Relaxed point defects in Al3PSe3 (Cmc21)

Each is one defect in a periodic cell, named by the atoms that it adds and removes. Nearby atoms may have rearranged, and its site needn't be the most stable one. Unless it was free, the lattice is the bulk crystal's, which may come from another functional.

One Se vacancy (Al24P8Se23, charge +2), loosely relaxed in r2SCAN:
55
Lattice="-7.6889 0 6.3635 -7.6889 0 -6.3635 0 -13.477 0" pbc="T T T"
Al -7.686 -5.6 -3.993
Al -9.546 -2.238 -4.018
Al -5.831 -2.234 -4.018
Al -9.591 -9.113 -3.811
Al -5.782 -9.113 -3.804
Se -9.732 -4.569 -3.257
Se -5.641 -4.565 -3.259
Se -9.441 -11.427 -3.204
Se -5.931 -11.429 -3.199
Se -7.69 -1.078 -3.247
P -7.686 -7.869 -3.107
Se -11.608 -8.317 -2.758
Se -3.769 -8.311 -2.754
Al -12.357 -10.344 -1.327
Al -3.018 -10.348 -1.33
Al -11.551 -1.04 -0.875
Al -3.824 -1.043 -0.875
Al -13.36 -4.474 -0.797
Al -9.701 -4.492 -0.801
Al -5.677 -4.488 -0.803
Al -2.021 -4.476 -0.795
Al -9.405 -11.396 -0.717
Al -5.968 -11.398 -0.712
Al -7.69 -7.765 -0.748
P -11.506 -12.214 -0.064
P -3.867 -12.217 -0.062
Se -9.537 -2.164 -0.102
Se -5.842 -2.16 -0.102
Se -13.557 -2.139 -0.102
Se -1.818 -2.141 -0.102
Se -9.645 -9.025 0.009
Se -5.736 -9.026 0.01
Se -11.528 -5.679 0.005
Se -3.853 -5.68 0.006
P -7.687 -5.541 0.011
Se -7.688 -12.56 0.231
Se -13.444 -8.854 0.182
Se -1.94 -8.846 0.174
Al -11.512 -12.379 2.323
Al -3.86 -12.379 2.325
Al -9.546 -9.109 2.405
Al -5.834 -9.112 2.404
Al -7.686 -5.6 2.395
Al -9.54 -2.251 2.354
Al -5.838 -2.248 2.354
Se -9.741 -4.577 3.112
Se -5.633 -4.573 3.11
P -11.523 -1.14 3.103
P -3.851 -1.141 3.104
P -7.687 -7.883 3.228
Se -7.689 -1.132 3.207
Se -9.45 -11.389 3.254
Se -5.921 -11.389 3.259
Al -7.688 -7.747 5.62
P -7.689 -5.508 6.349

One Se vacancy (Al24P8Se23, charge -2), loosely relaxed in r2SCAN:
55
Lattice="-7.6889 0 6.3635 -7.6889 0 -6.3635 0 -13.477 0" pbc="T T T"
Se -7.751 -12.412 -6.23
Al -9.7 -8.956 -4.001
Al -5.715 -8.981 -3.96
Al -7.683 -5.655 -4.049
Al -9.532 -2.232 -3.958
Al -5.833 -2.204 -3.934
P -7.717 -7.862 -3.288
Se -9.687 -4.555 -3.252
Se -5.671 -4.532 -3.253
Se -9.512 -11.259 -3.168
P -11.516 -1.166 -3.162
Se -7.694 -1.063 -3.142
P -3.845 -1.125 -3.149
Se -5.814 -11.167 -3.006
Al -7.462 -8.175 -0.899
Al -9.613 -4.603 -0.79
Al -5.704 -4.553 -0.786
Al -13.371 -4.525 -0.818
Al -1.987 -4.532 -0.819
Al -11.514 -1.104 -0.769
Al -13.542 -11.33 -0.666
Al -1.914 -11.28 -0.719
Al -9.561 -11.186 -0.702
Al -3.888 -0.982 -0.748
Al -6.021 -10.376 -0.272
Se -9.751 -8.869 -0.056
Se -2.04 -8.929 -0.092
P -7.633 -5.758 -0.073
Se -13.353 -8.982 -0.05
Se -11.527 -5.698 -0.043
Se -3.83 -5.707 -0.032
Se -9.508 -2.253 -0.038
Se -13.545 -2.211 -0.039
Se -5.87 -2.223 -0.04
Se -1.868 -2.211 -0.05
P -11.523 -12.361 0.092
Se -7.617 -12.152 0.069
P -3.957 -12.212 0.06
Al -5.612 -9.268 2.115
Al -7.644 -5.745 2.313
Al -3.837 -12.362 2.42
Al -9.677 -8.967 2.387
Al -9.547 -2.231 2.416
Al -5.839 -2.222 2.406
Al -11.58 -12.302 2.486
P -7.608 -7.992 3.095
Se -3.936 -7.887 3.076
Se -9.664 -4.574 3.091
Se -5.661 -4.548 3.096
Se -9.496 -11.289 3.183
Se -11.538 -7.794 3.173
Se -7.695 -1.074 3.198
Se -5.863 -11.434 3.314
Al -7.665 -7.909 5.49
P -7.671 -5.62 6.292

One Se vacancy (Al24P8Se23, charge +1, atomic moments summing to 0.4 μB), loosely relaxed in r2SCAN:
55
Lattice="-7.6889 0 6.3635 -7.6889 0 -6.3635 0 -13.477 0" pbc="T T T"
Al -7.676 -5.624 -3.98
Al -5.821 -2.251 -3.997
Al -9.541 -2.23 -3.98
Al -9.628 -9.069 -3.851
Al -5.769 -9.115 -3.859
Se -9.437 -11.401 -3.278
Se -5.887 -11.419 -3.174
Se -9.712 -4.565 -3.236
Se -5.638 -4.575 -3.235
Se -7.67 -1.076 -3.227
P -7.678 -7.886 -3.127
Se -11.598 -8.081 -2.934
Se -3.773 -8.282 -2.795
Al -3.117 -10.341 -1.372
Al -12.111 -10.232 -1.397
Al -9.64 -11.347 -0.789
Al -7.676 -7.785 -0.757
Al -13.349 -4.52 -0.771
Al -9.686 -4.521 -0.775
Al -5.67 -4.486 -0.779
Al -1.995 -4.482 -0.776
Al -11.549 -1.065 -0.811
Al -3.828 -1.048 -0.843
Al -6.047 -11.427 -0.702
P -3.934 -12.23 -0.06
Se -13.555 -2.207 -0.075
Se -9.525 -2.208 -0.073
Se -5.845 -2.163 -0.065
Se -1.818 -2.148 -0.067
P -11.636 -12.326 -0.005
Se -5.729 -9.058 -0.017
Se -9.66 -8.953 0.008
Se -11.511 -5.72 0.02
Se -3.837 -5.676 0.012
P -7.662 -5.561 0.018
P -15.371 -5.547 -0.002
Se -13.444 -8.898 0.135
Se -1.921 -8.9 0.122
Se -7.861 -12.488 0.165
Al -11.493 -12.444 2.319
Al -3.866 -12.364 2.328
Al -9.536 -9.101 2.388
Al -5.789 -9.072 2.389
Al -7.667 -5.616 2.401
Al -9.519 -2.254 2.38
Al -5.823 -2.236 2.395
Se -9.714 -4.578 3.132
Se -5.625 -4.566 3.131
P -3.84 -1.134 3.144
P -7.674 -7.886 3.218
P -11.512 -1.185 3.152
Se -7.678 -1.11 3.228
Se -9.466 -11.378 3.264
Se -5.857 -11.312 3.283
Al -7.672 -7.786 5.605

One P vacancy (Al24P7Se24, charge -3), relaxed in r2SCAN:
55
Lattice="-7.6889 0 6.3635 -7.6889 0 -6.3635 0 -13.477 0" pbc="T T T"
Al -7.686 -5.362 -4.56
Al -9.653 -8.888 -4.066
Al -5.719 -8.889 -4.068
Al -9.55 -2.216 -3.928
Al -5.83 -2.217 -3.93
P -7.685 -7.706 -3.372
Se -9.515 -11.237 -3.264
Se -5.859 -11.237 -3.264
Se -9.678 -4.477 -3.165
Se -5.691 -4.475 -3.164
Se -7.689 -1.021 -3.177
P -11.545 -1.124 -3.123
P -3.834 -1.123 -3.126
Al -7.688 -7.736 -0.948
Al -9.55 -11.253 -0.812
Al -5.831 -11.253 -0.812
Al -13.55 -11.208 -0.764
Al -1.828 -11.208 -0.767
Al -9.688 -4.485 -0.76
Al -5.706 -4.48 -0.761
Al -11.581 -1.167 -0.722
Al -3.809 -1.164 -0.724
Al -13.597 -5.035 -0.389
Al -1.788 -5.038 -0.384
Se -13.428 -8.914 -0.108
Se -9.683 -8.932 -0.133
Se -5.695 -8.932 -0.131
Se -1.954 -8.914 -0.106
Se -7.69 -12.406 -0.023
P -11.547 -12.344 -0.003
P -3.832 -12.341 -0.005
P -7.695 -5.548 0
Se -13.517 -2.381 0.015
Se -1.88 -2.385 0.017
Se -9.524 -2.191 0.049
Se -11.393 -5.757 0.088
Se -3.996 -5.75 0.086
Se -5.866 -2.189 0.054
Al -9.665 -8.918 2.339
Al -5.709 -8.916 2.34
Al -11.521 -12.364 2.392
Al -3.852 -12.365 2.39
Al -7.687 -5.611 2.388
Al -9.548 -2.31 2.526
Al -5.835 -2.307 2.527
Se -9.512 -11.247 3.115
Se -5.859 -11.246 3.117
P -7.687 -7.871 3.105
Se -11.532 -7.811 3.159
Se -3.84 -7.814 3.162
Se -7.692 -1.075 3.207
Se -9.656 -4.586 3.333
Se -5.719 -4.583 3.332
Al -7.693 -7.223 5.497
Se -7.69 -12.47 6.305

One P vacancy (Al24P7Se24, charge -1), relaxed in r2SCAN:
55
Lattice="-7.6889 0 6.3635 -7.6889 0 -6.3635 0 -13.477 0" pbc="T T T"
Al -7.323 -5.453 -4.29
Al -5.746 -8.921 -4.051
Al -9.7 -8.895 -3.999
Al -9.508 -2.284 -4
Al -5.812 -2.127 -3.854
Se -5.863 -11.253 -3.259
Se -9.503 -11.233 -3.254
P -7.675 -7.744 -3.317
Se -9.504 -4.594 -3.323
Se -11.563 -7.797 -3.15
P -11.501 -1.171 -3.152
Se -7.733 -1.029 -3.157
Se -5.497 -4.4 -3.086
P -3.796 -1.094 -3.13
Al -7.685 -7.781 -0.897
Al -5.836 -11.296 -0.798
Al -1.859 -11.278 -0.787
Al -9.534 -11.23 -0.804
Al -13.573 -11.13 -0.788
Al -1.929 -5.069 -0.834
Al -9.625 -4.498 -0.845
Al -11.508 -1.081 -0.76
Al -5.653 -4.515 -0.683
Al -3.744 -1.229 -0.737
Al -13.495 -4.582 -0.206
Se -5.721 -8.965 -0.088
Se -2.189 -9.007 -0.06
Se -9.716 -8.905 -0.127
Se -13.635 -8.761 -0.114
Se -1.783 -2.528 -0.068
Se -7.704 -12.424 -0.007
P -3.83 -12.416 -0.001
P -11.551 -12.265 -0.009
Se -11.438 -5.682 -0.015
P -7.662 -5.574 0.003
Se -9.488 -2.193 -0.023
Se -3.93 -5.812 0.119
Se -5.799 -2.235 0.096
Se -13.518 -2.145 0.071
Al -9.702 -8.929 2.329
Al -3.828 -12.386 2.392
Al -11.512 -12.333 2.388
Al -5.711 -8.946 2.384
Al -7.683 -5.626 2.39
Al -9.537 -2.261 2.446
Al -5.841 -2.299 2.579
Se -5.859 -11.27 3.119
Se -9.497 -11.241 3.112
P -7.727 -7.878 3.122
Se -11.566 -7.795 3.117
Se -9.737 -4.596 3.101
Se -7.702 -1.061 3.216
Se -5.802 -4.573 3.49
Al -8.128 -7.508 5.477
Se -7.673 -12.403 6.346

One P vacancy (Al24P7Se24, charge -2, atomic moments summing to 0.4 μB), relaxed in r2SCAN:
55
Lattice="-7.6889 0 6.3635 -7.6889 0 -6.3635 0 -13.477 0" pbc="T T T"
Al -7.508 -5.409 -4.499
Al -5.733 -8.906 -4.062
Al -9.682 -8.894 -4.036
Al -9.529 -2.244 -3.964
Al -5.825 -2.179 -3.885
P -7.685 -7.714 -3.37
Se -9.514 -11.237 -3.261
Se -5.864 -11.244 -3.263
Se -9.589 -4.536 -3.262
Se -7.71 -1.026 -3.155
Se -5.61 -4.453 -3.143
P -11.521 -1.148 -3.131
P -3.823 -1.111 -3.122
Al -7.687 -7.751 -0.938
Al -5.841 -11.263 -0.806
Al -13.559 -11.184 -0.779
Al -9.538 -11.241 -0.809
Al -1.847 -11.246 -0.78
Al -9.642 -4.49 -0.82
Al -5.674 -4.498 -0.733
Al -3.785 -1.187 -0.723
Al -11.538 -1.127 -0.735
Al -1.838 -5.017 -0.57
Al -13.528 -4.786 -0.28
Se -2.064 -8.957 -0.091
Se -13.517 -8.858 -0.115
Se -9.695 -8.917 -0.133
Se -5.711 -8.937 -0.112
Se -7.696 -12.415 -0.012
P -3.841 -12.368 -0.005
P -11.545 -12.307 -0.007
Se -11.393 -5.722 0.031
P -7.673 -5.561 0.001
Se -1.826 -2.416 -0.023
Se -13.513 -2.271 0.046
Se -9.504 -2.197 0.018
Se -3.962 -5.775 0.108
Se -5.838 -2.216 0.075
Al -9.686 -8.922 2.336
Al -11.522 -12.354 2.388
Al -3.846 -12.376 2.39
Al -5.714 -8.931 2.364
Al -7.695 -5.623 2.394
Al -9.551 -2.294 2.494
Al -5.834 -2.308 2.557
Se -5.865 -11.262 3.115
Se -9.511 -11.245 3.11
P -7.71 -7.875 3.123
Se -11.552 -7.801 3.134
Se -3.859 -7.805 3.185
Se -7.698 -1.08 3.21
Se -9.696 -4.594 3.255
Se -5.77 -4.585 3.428
Al -7.9 -7.399 5.521
Se -7.687 -12.44 6.327

One P vacancy (Al24P7Se24, charge -4, atomic moments summing to 0.3 μB), loosely relaxed in r2SCAN:
55
Lattice="-7.6889 0 6.3635 -7.6889 0 -6.3635 0 -13.477 0" pbc="T T T"
Al -7.69 -5.52 -4.668
Al -9.648 -8.901 -4.034
Al -5.724 -8.901 -4.034
Al -9.544 -2.245 -3.945
Al -5.837 -2.244 -3.946
P -7.685 -7.778 -3.277
Se -9.525 -11.251 -3.236
Se -5.851 -11.251 -3.237
Se -11.523 -7.812 -3.174
Se -3.849 -7.811 -3.174
Se -9.66 -4.503 -3.195
Se -5.715 -4.5 -3.196
Se -7.69 -1.034 -3.188
P -11.543 -1.135 -3.144
P -3.836 -1.135 -3.145
Al -7.69 -7.78 -0.898
Al -9.558 -11.236 -0.786
Al -5.822 -11.235 -0.786
Al -9.704 -4.52 -0.792
Al -5.682 -4.516 -0.793
Al -13.541 -11.213 -0.731
Al -1.841 -11.214 -0.733
Al -11.577 -1.166 -0.74
Al -3.809 -1.17 -0.74
Al -13.727 -4.962 -0.473
Al -1.658 -4.967 -0.469
Se -13.432 -8.938 -0.067
Se -9.697 -8.928 -0.071
Se -5.684 -8.929 -0.069
Se -1.951 -8.94 -0.066
P -11.537 -12.351 0.01
Se -7.69 -12.389 -0.011
P -3.844 -12.353 0.006
Se -11.49 -5.696 0.035
Se -3.898 -5.699 0.032
P -7.692 -5.568 -0.009
Se -13.526 -2.323 -0.005
Se -1.861 -2.327 -0.002
Se -9.521 -2.2 0.001
Se -5.871 -2.197 0.002
Al -11.517 -12.372 2.404
Al -3.857 -12.372 2.401
Al -9.648 -8.901 2.397
Al -5.725 -8.902 2.397
Al -7.687 -5.604 2.382
Al -9.547 -2.3 2.468
Al -5.833 -2.299 2.467
Se -9.517 -11.246 3.147
Se -5.856 -11.246 3.148
P -7.686 -7.846 3.182
Se -9.677 -4.558 3.238
Se -5.697 -4.556 3.237
Se -7.69 -1.071 3.17
Al -7.693 -7.114 5.652
Se -7.691 -12.476 6.314

One Al vacancy (Al23P8Se24, charge -3), relaxed in r2SCAN:
55
Lattice="-7.6889 0 6.3635 -7.6889 0 -6.3635 0 -13.477 0" pbc="T T T"
P -7.691 -5.601 -6.329
Al -9.602 -8.919 -3.913
Al -5.775 -8.919 -3.913
Al -9.53 -2.295 -3.879
Al -5.85 -2.292 -3.88
Se -9.538 -11.281 -3.218
Se -5.84 -11.281 -3.218
P -7.688 -7.859 -3.178
Se -11.528 -7.819 -3.163
Se -3.848 -7.818 -3.162
Se -9.688 -4.504 -3.216
Se -5.69 -4.499 -3.217
P -11.542 -1.132 -3.162
P -3.836 -1.132 -3.162
Se -7.69 -1.004 -3.225
Al -7.69 -7.824 -0.871
Al -9.701 -4.523 -0.884
Al -5.681 -4.521 -0.885
Al -13.531 -11.229 -0.751
Al -9.55 -11.248 -0.774
Al -5.831 -11.249 -0.774
Al -1.85 -11.229 -0.752
Al -13.446 -4.587 -0.764
Al -1.936 -4.588 -0.762
Al -11.558 -1.135 -0.774
Al -3.825 -1.135 -0.773
Se -7.69 -12.404 0.01
P -11.54 -12.338 0.018
P -3.841 -12.338 0.017
Se -13.373 -8.939 -0.026
Se -9.707 -8.948 -0.032
Se -5.674 -8.949 -0.033
Se -2.007 -8.939 -0.026
Se -11.527 -5.663 0.019
Se -3.856 -5.664 0.02
P -7.69 -5.584 -0.009
Se -13.546 -2.225 -0.016
Se -9.525 -2.195 -0.031
Se -5.858 -2.194 -0.03
Se -1.838 -2.227 -0.016
Al -11.52 -12.381 2.411
Al -3.857 -12.382 2.411
Al -9.686 -8.945 2.409
Al -5.692 -8.946 2.409
Al -7.688 -5.608 2.365
Al -9.559 -2.25 2.409
Al -5.82 -2.25 2.41
Se -9.727 -4.553 3.123
Se -5.647 -4.553 3.121
Se -9.503 -11.269 3.151
Se -5.874 -11.27 3.151
P -7.688 -7.877 3.167
Se -7.69 -1.099 3.194
Al -7.69 -7.744 5.569
Se -7.69 -12.428 6.35

One Al vacancy (Al23P8Se24, charge -2, atomic moments summing to 0.5 μB), loosely relaxed in r2SCAN:
55
Lattice="-7.6889 0 6.3635 -7.6889 0 -6.3635 0 -13.477 0" pbc="T T T"
Se -7.691 -12.413 -6.356
Al -9.62 -8.943 -3.907
Al -5.76 -8.945 -3.909
Al -9.537 -2.277 -3.866
Al -5.853 -2.28 -3.851
Se -9.711 -4.516 -3.262
Se -9.547 -11.294 -3.216
Se -5.826 -11.294 -3.215
P -7.688 -7.889 -3.223
Se -11.526 -7.82 -3.162
Se -3.853 -7.81 -3.175
Se -5.666 -4.509 -3.249
P -11.542 -1.125 -3.159
P -3.84 -1.124 -3.159
Se -7.697 -0.993 -3.203
Al -7.688 -7.817 -0.906
Al -9.654 -4.499 -0.908
Al -5.704 -4.512 -0.907
Al -5.845 -11.25 -0.771
Al -13.522 -11.25 -0.757
Al -9.535 -11.25 -0.772
Al -1.861 -11.249 -0.757
Al -11.545 -1.128 -0.774
Al -3.84 -1.126 -0.775
Al -13.347 -4.514 -0.721
Al -2.037 -4.524 -0.739
Se -7.69 -12.417 0.028
P -11.526 -12.339 0.014
P -3.855 -12.339 0.015
Se -13.364 -8.956 -0.023
Se -2.022 -8.955 -0.021
Se -9.682 -8.942 -0.038
Se -5.694 -8.943 -0.038
Se -11.469 -5.654 0.037
Se -3.896 -5.658 0.05
P -7.686 -5.588 -0.014
Se -13.545 -2.203 0.013
Se -9.523 -2.201 -0.019
Se -5.855 -2.21 -0.016
Se -1.843 -2.209 0.002
Al -11.509 -12.379 2.405
Al -3.866 -12.379 2.406
Al -9.691 -8.95 2.411
Al -5.687 -8.953 2.412
Al -7.687 -5.62 2.366
Al -9.56 -2.237 2.425
Al -5.825 -2.236 2.427
Se -9.496 -11.267 3.15
Se -5.881 -11.272 3.149
Se -9.723 -4.555 3.141
P -7.688 -7.884 3.175
Se -5.659 -4.55 3.161
Se -7.692 -1.089 3.211
Al -7.693 -7.859 5.578
P -7.694 -5.596 6.208

One interstitial Se atom (Al24P8Se25, charge -2), relaxed in r2SCAN:
57
Lattice="-7.6889 0 6.3635 -7.6889 0 -6.3635 0 -13.477 0" pbc="T T T"
P -7.693 -5.721 -6.349
Al -9.676 -8.952 -4.006
Al -7.669 -5.604 -3.957
Al -5.849 -2.153 -4.036
Al -5.68 -8.902 -3.938
Al -9.584 -2.231 -3.801
Se -9.395 -11.264 -3.371
P -7.688 -7.848 -3.193
Se -9.744 -4.588 -3.19
Se -5.661 -4.527 -3.206
Se -5.831 -11.145 -3.134
Se -11.529 -7.846 -3.143
P -3.796 -1.181 -3.039
P -11.577 -1.12 -3.046
Se -7.729 -1.302 -2.831
Al -2.107 -11.048 -0.965
Al -9.346 -11.129 -0.935
Al -7.654 -7.75 -0.812
Al -13.292 -4.94 -0.841
Al -5.671 -4.455 -0.771
Al -13.472 -11.314 -0.737
Al -5.819 -11.21 -0.729
Al -9.699 -4.479 -0.731
Al -1.913 -4.474 -0.725
Al -3.768 -1.097 -0.706
Al -11.794 -0.985 -0.581
P -11.27 -12.093 -0.189
Se -9.635 -8.867 -0.122
Se -2.202 -8.791 -0.078
Se -13.523 -2.78 -0.128
Se -7.649 -12.37 0.029
P -3.865 -12.304 0.036
Se -13.419 -8.946 -0.025
Se -5.664 -8.874 -0.016
Se -11.369 -5.913 0.004
Se -3.805 -5.607 0.008
P -7.668 -5.524 0.011
Se -9.679 -2.174 0.058
Se -5.811 -2.179 0.055
Se -1.75 -2.17 0.106
Se -13.453 -0.132 1.001
Al -11.677 -12.482 2.168
Al -9.706 -8.962 2.319
Al -3.81 -12.363 2.427
Al -5.707 -8.97 2.426
Al -7.684 -5.656 2.389
Al -5.811 -2.266 2.51
Al -9.547 -2.211 2.487
Se -9.66 -11.251 3.006
Se -5.844 -11.277 3.135
Se -11.498 -7.732 3.148
Se -5.622 -4.664 3.08
P -7.719 -7.912 3.18
Se -9.664 -4.54 3.193
Se -7.664 -1.092 3.257
Al -7.779 -7.927 5.579
Se -7.942 -12.116 6.139

One interstitial Se atom (Al24P8Se25, charge -1, atomic moments summing to 0.6 μB), loosely relaxed in r2SCAN:
57
Lattice="-7.6889 0 6.3635 -7.6889 0 -6.3635 0 -13.477 0" pbc="T T T"
Al -9.707 -8.942 -3.991
Al -7.645 -5.605 -3.973
Al -5.657 -2.237 -4.039
Al -5.706 -8.881 -3.91
Al -9.509 -2.194 -3.869
Se -9.459 -11.265 -3.326
P -7.721 -7.838 -3.185
Se -5.615 -4.565 -3.208
Se -9.669 -4.514 -3.19
Se -5.881 -11.105 -3.072
Se -11.556 -7.834 -3.128
P -3.696 -1.185 -3.056
P -11.507 -1.126 -3.102
Se -7.579 -1.2 -2.992
Al -2.172 -11.034 -0.951
Al -9.468 -11.199 -0.888
Al -13.245 -4.904 -0.872
Al -13.598 -11.291 -0.753
Al -7.706 -7.79 -0.803
Al -5.63 -4.502 -0.77
Al -5.915 -11.228 -0.675
Al -9.65 -4.484 -0.731
Al -1.888 -4.469 -0.744
Al -11.729 -1.066 -0.655
Al -3.752 -1.097 -0.718
Se -0.338 -12.161 -0.237
P -11.454 -12.198 -0.129
Se -9.706 -8.914 -0.111
Se -2.218 -8.78 -0.062
Se -13.46 -2.714 -0.132
Se -7.749 -12.429 0.039
P -3.931 -12.31 0.034
Se -13.453 -8.958 -0.006
Se -5.717 -8.901 0.011
Se -11.343 -5.885 0.003
P -15.338 -5.683 -0.002
P -7.642 -5.557 0.006
Se -3.754 -5.619 0.018
Se -9.594 -2.163 0.015
Se -5.792 -2.203 0.002
Se -1.714 -2.153 0.056
Se -13.571 -0.075 1.157
Al -11.735 -12.462 2.292
Al -9.742 -8.947 2.331
Al -3.85 -12.356 2.417
Al -7.657 -5.658 2.386
Al -5.735 -8.961 2.451
Al -5.744 -2.284 2.453
Al -9.431 -2.188 2.467
Se -9.698 -11.242 3.02
Se -5.888 -11.277 3.136
Se -5.576 -4.667 3.059
P -7.746 -7.904 3.188
Se -11.523 -7.708 3.16
Se -9.625 -4.508 3.171
Se -7.555 -1.078 3.243
Al -7.793 -7.905 5.584

One interstitial P atom (Al24P9Se24, charge +1), loosely relaxed in r2SCAN:
57
Lattice="-7.6889 0 6.3635 -7.6889 0 -6.3635 0 -13.477 0" pbc="T T T"
Al -9.597 -8.976 -3.988
Al -5.607 -8.983 -3.985
P -8.578 -3.233 -4.016
Al -7.573 -5.632 -3.92
Al -5.853 -2.328 -3.94
Se -9.475 -11.322 -3.308
Se -5.843 -11.302 -3.299
P -7.58 -7.922 -3.202
Se -11.463 -7.827 -3.193
Se -5.501 -4.606 -3.073
Se -7.834 -1.388 -3.038
Se -9.664 -4.96 -2.826
Al -3.929 -0.95 -0.99
Al -9.498 -11.26 -0.864
Al -1.752 -4.3 -0.855
Al -11.525 -1.172 -0.862
Al -13.478 -11.25 -0.84
Al -5.802 -11.197 -0.846
Al -1.802 -11.23 -0.838
Al -7.611 -7.861 -0.814
Al -13.326 -4.54 -0.678
Al -5.695 -4.375 -0.674
Al -9.616 -4.613 -0.462
Se -1.815 -1.876 -0.398
P -11.486 -12.369 -0.116
Se -7.635 -12.426 -0.113
P -3.824 -12.261 -0.074
Se -13.265 -8.942 -0.075
Se -9.645 -8.942 -0.077
Se -5.575 -8.899 -0.073
Se -1.974 -8.911 -0.072
Se -15.328 -12.377 -0.013
P -15.326 -5.619 0.028
Se -13.567 -2.218 -0.028
Se -9.51 -2.243 -0.038
Se -5.883 -2.067 -0.003
P -7.552 -5.636 0.125
Se -11.536 -5.745 0.165
Se -3.64 -5.008 0.47
Al -2.993 -2.779 1.512
Al -3.828 -12.396 2.305
Al -11.512 -12.347 2.27
Al -9.621 -8.972 2.379
Al -5.625 -8.98 2.376
Al -9.619 -2.224 2.397
Al -7.59 -5.685 2.477
Al -6.019 -2.116 2.495
P -11.625 -1.112 3.045
Se -9.477 -11.298 3.066
Se -5.842 -11.298 3.072
Se -9.665 -4.577 3.136
P -3.942 -1.196 3.084
P -7.616 -7.929 3.192
Se -11.456 -7.832 3.231
Se -5.68 -4.437 3.235
Se -7.852 -0.944 3.167
Al -7.618 -7.87 5.568

One interstitial P atom (Al24P9Se24, charge +3), relaxed in r2SCAN:
57
Lattice="-7.6889 0 6.3635 -7.6889 0 -6.3635 0 -13.477 0" pbc="T T T"
Al -9.604 -2.116 -4.055
Al -9.45 -9.106 -4.021
Al -5.595 -8.989 -3.976
Al -7.549 -5.683 -4.007
Al -5.836 -2.223 -3.977
Se -5.841 -11.288 -3.254
Se -9.453 -11.347 -3.222
P -7.595 -7.904 -3.187
Se -11.457 -7.809 -3.212
Se -5.586 -4.553 -3.159
Se -9.622 -4.519 -3.24
Se -7.734 -1.202 -3.072
Al -1.816 -4.452 -0.862
Al -13.496 -11.277 -0.761
Al -9.485 -11.31 -0.758
Al -5.798 -11.285 -0.81
Al -1.794 -11.334 -0.829
Al -7.668 -7.889 -0.801
Al -13.35 -4.493 -0.81
Al -5.903 -4.406 -0.757
Al -11.531 -1.112 -0.8
Al -3.86 -1.089 -0.847
Al -9.754 -4.554 -0.643
Se -3.81 -5.728 -0.161
Se -9.68 -8.971 -0.081
Se -1.959 -8.99 -0.064
Se -13.286 -8.949 -0.076
Se -5.598 -8.919 -0.098
Se -13.566 -2.208 -0.057
Se -9.513 -2.237 -0.058
Se -1.825 -2.183 -0.094
Se -15.332 -12.454 0.018
P -11.499 -12.353 -0.017
Se -7.621 -12.431 0.033
P -3.804 -12.341 -0.028
Se -11.584 -5.786 -0.042
P -15.313 -5.612 -0.021
P -7.735 -5.642 0.015
Se -5.877 -2.16 -0.024
P -2.718 -6.394 1.714
Al -5.82 -8.991 2.282
Al -11.5 -12.365 2.363
Al -3.82 -12.362 2.351
Al -9.659 -8.985 2.384
Al -7.686 -5.622 2.4
Al -9.547 -2.185 2.398
Al -5.886 -2.17 2.427
Se -9.457 -11.292 3.097
Se -5.795 -11.217 3.139
Se -9.723 -4.537 3.112
Se -5.657 -4.512 3.095
P -7.679 -7.863 3.171
Se -11.472 -7.771 3.172
P -11.553 -1.137 3.151
P -3.879 -1.125 3.169
Se -7.724 -1.03 3.228
Al -7.62 -7.881 5.559

One interstitial P atom (Al24P9Se24, charge -1), loosely relaxed in r2SCAN:
57
Lattice="-7.6889 0 6.3635 -7.6889 0 -6.3635 0 -13.477 0" pbc="T T T"
P -7.691 -4.654 -5.773
Al -9.56 -2.283 -4.008
Al -5.82 -2.281 -4.005
Al -9.688 -8.958 -3.942
Al -5.693 -8.958 -3.944
Al -7.688 -5.554 -3.662
Se -9.482 -11.279 -3.253
Se -5.892 -11.28 -3.254
P -7.69 -7.871 -3.156
P -11.493 -1.118 -3.194
Se -7.691 -1.127 -3.248
P -3.886 -1.122 -3.191
Se -9.768 -4.534 -3.022
Se -5.61 -4.532 -3.023
Al -13.499 -11.342 -0.794
Al -1.881 -11.342 -0.794
Al -9.526 -11.236 -0.809
Al -5.853 -11.239 -0.809
Al -13.418 -4.499 -0.777
Al -1.962 -4.508 -0.781
Al -11.422 -1.076 -0.814
Al -3.959 -1.078 -0.812
Al -7.69 -7.799 -0.735
Al -9.696 -4.522 -0.588
Al -5.685 -4.523 -0.59
Se -9.737 -8.932 -0.105
Se -5.642 -8.936 -0.107
Se -13.405 -2.115 -0.078
Se -1.978 -2.122 -0.082
Se -7.69 -12.401 -0.007
P -11.482 -12.327 -0.019
P -3.896 -12.328 -0.017
Se -13.299 -9.053 -0.037
Se -2.083 -9.052 -0.036
Se -9.438 -2.169 -0.019
Se -5.944 -2.17 -0.019
Se -11.601 -5.668 0.104
Se -3.782 -5.669 0.105
P -7.69 -5.612 0.208
Al -9.707 -9.026 2.334
Al -5.669 -9.028 2.333
Al -11.564 -12.386 2.363
Al -3.813 -12.383 2.364
Al -9.537 -2.137 2.419
Al -5.842 -2.135 2.419
Al -7.687 -5.633 2.774
Se -9.536 -11.326 3.112
Se -5.844 -11.328 3.112
P -7.687 -8.079 3.067
Se -9.771 -4.415 3.114
Se -5.605 -4.411 3.121
Se -11.507 -7.828 3.185
Se -3.872 -7.827 3.188
Se -7.69 -0.989 3.229
P -7.692 -6.086 5.277
Al -7.691 -8.311 5.441
Se -7.69 -12.453 6.357
